Computed properties of CdLa2P2Te (P-6m2)

This crystal was built from BeLa2P2Se (P-6m2; itself a randomly generated crystal) by replacing Se by Te, then replacing Be by Cd.

PBE: plane-wave DFT (VASP), gave the structure
HSE06@PBE: hybrid DFT (GPAW), at the PBE geometry
PET-OMat-S: machine-learned potential, relaxed for itself
LDA (VWN): all-electron DFT (FLEUR), at the PBE geometry

Computing times, on virtual CPUs of a shared server
Method | k-points | One run
PBE (VASP) | 6×6×3 | not given
LDA (VWN) (FLEUR) | 6×6×3 | 12 min on 8 CPUs
HSE06@PBE (GPAW) | 4×4×2 | not given
PET-OMat-S | n/a | under 1 s on 1 CPU
One run is the wall time to compute the 6-atom cell from scratch, at fixed geometry with those k-points, plus any analysis of its bands, orbitals and charges, which differs between methods.

Spin-orbit coupling is left out of the properties listed below, though the crystal holds Te. The formation energy's elemental references include orthorhombic P.

The crystal is hexagonal (P-6m2). Its primitive cell in extended XYZ format, in Å:
6
Lattice="4.5921 0 0 -2.296 3.9768 0 0 0 11.4305" pbc="T T T"
Cd 2.296 1.326 5.715
P 2.296 1.326 3.309
P 2.296 1.326 8.122
Te 0 0 0
La 0 2.651 9.25
La 0 2.651 2.18

La has 3 P at 2.88 and 3 Te at 3.43 Å.

Band gap (eV): PBE gives 1.18, HSE06@PBE gives 1.77, LDA (VWN) gives 1.07
Formation energy (eV/atom): PBE gives −1.022, PET-OMat-S gives −1.030
Volume per atom (Å³): PBE gives 34.79, PET-OMat-S gives 34.79
Harmonic-mean electron mass (m_e): PBE gives 0.635, LDA (VWN) gives 0.633
Harmonic-mean hole mass (m_e): PBE gives 0.50, LDA (VWN) gives 0.49
Mean electronic permittivity: PBE gives 8.51
Highest TO phonon at Γ (cm⁻¹): PBE gives 354, PET-OMat-S gives 357

In PBE the gap is indirect; the valence edge is mainly Te p and P p; the conduction edge is mainly La d. RevPBE in the program GPAW has no result, as it didn't converge within the allowed steps.

At 0 K, PBE finds almost no stiffness against one strain.